Relaxed structures: Pm-3m TiIr3(111) on P6/mmm ZrB2(0001)

1 cell of TiIr3(111) on 3 of ZrB2(0001), with [1-10] along [1-100]; the film is strained by +0.9% and +0.9% in the plane and −0.3% along its normal. The learned potential PET-MAD placed the film on the substrate, for up to three pairs of terminations. DFT then relaxed up to 6 Å on each side of the interface, with the rest of the substrate held and the rest of the film rigid, and the same atoms of each slab alone.

The interface (24 B, 18 Ir, 6 Ti and 12 Zr atoms), relaxed in r2SCAN+rVV10:
60
Lattice="0 5.4812 0 -4.7469 -2.7406 0 0 0 40.32" pbc="T T F"
B -4.745 -0.916 7.346
B -1.583 0.911 7.347
B -3.162 1.825 7.346
B -3.165 3.652 7.347
B -0.001 3.652 7.347
B -1.58 4.566 7.346
Zr -3.165 -0.002 8.981
Zr -1.583 2.739 8.981
Zr -0.001 5.479 8.981
B -1.582 0.913 10.769
B -3.165 1.826 10.769
B 0 1.826 10.769
B -3.165 3.653 10.769
B 0 3.653 10.769
B -1.582 4.566 10.769
Zr -3.165 0 12.533
Zr 0 0 12.533
Zr -1.582 2.741 12.533
B -3.165 -1.827 14.307
B -1.582 -0.913 14.307
B -1.582 0.913 14.307
B -3.165 1.827 14.307
B 0 1.827 14.307
B 0 3.654 14.307
Zr -4.742 -2.738 16.074
Zr -3.159 0.004 16.087
Zr -1.578 2.744 16.073
B -3.153 -1.821 17.852
B -4.738 -0.906 17.852
B -1.572 -0.907 17.853
B -4.738 0.921 17.852
B -1.573 0.921 17.853
B -3.154 1.834 17.853
Zr -4.731 -2.731 19.603
Zr -3.159 0.005 19.553
Zr -1.564 2.753 19.626
Ir -0.694 1.408 21.912
Ir -3.114 2.795 21.91
Ir -0.704 4.161 21.919
Ti -3.065 0.062 22.32
Ir -3.872 -1.328 24.233
Ir -1.469 0.052 24.231
Ir -3.875 1.439 24.23
Ti -1.497 2.789 24.201
Ir -4.661 0.054 26.423
Ir -2.278 1.429 26.42
Ir -2.277 4.159 26.423
Ti -4.653 -2.684 26.485
Ti -3.073 0.05 28.638
Ir -0.699 1.421 28.638
Ir -3.073 2.791 28.638
Ir -0.699 4.161 28.638
Ir -3.862 -1.318 30.853
Ir -1.491 0.05 30.852
Ir -3.861 1.417 30.851
Ti -1.495 2.794 30.907
Ti -4.651 2.786 32.916
Ir -4.677 0.047 33.01
Ir -2.27 1.437 33.01
Ir -2.273 4.141 33.01

The strained slab of Pm-3m TiIr3(111) alone (18 Ir and 6 Ti atoms), relaxed in r2SCAN+rVV10:
24
Lattice="0 5.4812 0 -4.7469 -2.7406 0 0 0 24" pbc="T T F"
Ir -0.511 1.599 6.547
Ir -2.827 2.936 6.548
Ir -0.499 4.295 6.543
Ti -2.867 0.194 6.582
Ir -3.652 -1.166 8.681
Ir -1.298 0.196 8.684
Ir -3.649 1.554 8.684
Ti -1.284 2.936 8.668
Ti -4.453 -2.552 10.935
Ir -2.078 -1.176 10.892
Ir -4.448 0.193 10.892
Ir -2.078 1.561 10.888
Ti -2.87 0.19 13.102
Ir -0.497 1.56 13.102
Ir -2.87 2.93 13.102
Ir -0.497 4.3 13.102
Ir -3.66 -1.179 15.317
Ir -1.288 0.19 15.316
Ir -3.658 1.557 15.316
Ti -1.293 2.933 15.372
Ti -4.448 -2.556 17.381
Ir -4.474 0.186 17.474
Ir -2.067 1.576 17.474
Ir -2.071 4.28 17.474

The interface (24 B, 18 Ir, 6 Ti and 12 Zr atoms), relaxed in r2SCAN+rVV10:
60
Lattice="0 5.4812 0 -4.7469 -2.7406 0 0 0 38.4" pbc="T T F"
Zr -3.167 0.001 6.548
Zr -0.003 0.001 6.548
Zr -1.585 2.741 6.548
B -1.584 0.912 8.252
B -3.167 1.824 8.252
B -0.002 1.824 8.252
B -3.166 3.652 8.252
B -0.002 3.652 8.252
B -1.584 4.565 8.252
Zr -3.166 -0.001 10.061
Zr -0.002 -0.001 10.061
Zr -1.584 2.74 10.061
B -3.165 -1.827 11.817
B -1.582 -0.913 11.817
B -1.582 0.913 11.817
B -3.165 1.827 11.817
B 0 1.827 11.817
B 0 3.654 11.817
Zr -3.165 0 13.591
Zr 0 0 13.591
Zr -1.582 2.741 13.591
B -3.168 -1.829 15.355
B -1.579 -0.911 15.357
B -1.578 0.913 15.357
B -3.167 1.83 15.357
B 0 1.823 15.355
B 0 3.659 15.357
Zr -3.164 0.001 17.084
Zr -1.581 2.742 17.1
Zr -4.746 -2.74 17.175
B -3.159 -1.813 18.864
B -4.737 -0.902 18.864
B -1.594 -0.913 18.868
B -4.74 0.904 18.868
B -1.592 0.915 18.864
B -3.158 1.819 18.864
Ti -0.004 5.474 20.594
Ir -2.38 1.358 20.888
Ir -0.011 2.732 20.893
Ir -2.376 4.098 20.893
Ti -3.175 -0.017 23.009
Ir -0.797 1.347 23.06
Ir -3.181 2.724 23.06
Ir -0.795 4.104 23.066
Ti -1.591 2.725 25.241
Ir -3.964 -1.386 25.26
Ir -1.591 -0.018 25.267
Ir -3.967 1.354 25.267
Ir -2.385 1.349 27.463
Ir -0.012 2.719 27.463
Ir -2.385 4.09 27.463
Ti -0.012 5.46 27.463
Ti -3.182 -0.018 29.733
Ir -0.8 1.346 29.677
Ir -3.177 2.72 29.677
Ir -0.802 4.091 29.678
Ti -1.59 2.715 31.742
Ir -3.956 -1.375 31.835
Ir -1.616 -0.025 31.836
Ir -3.96 1.329 31.835
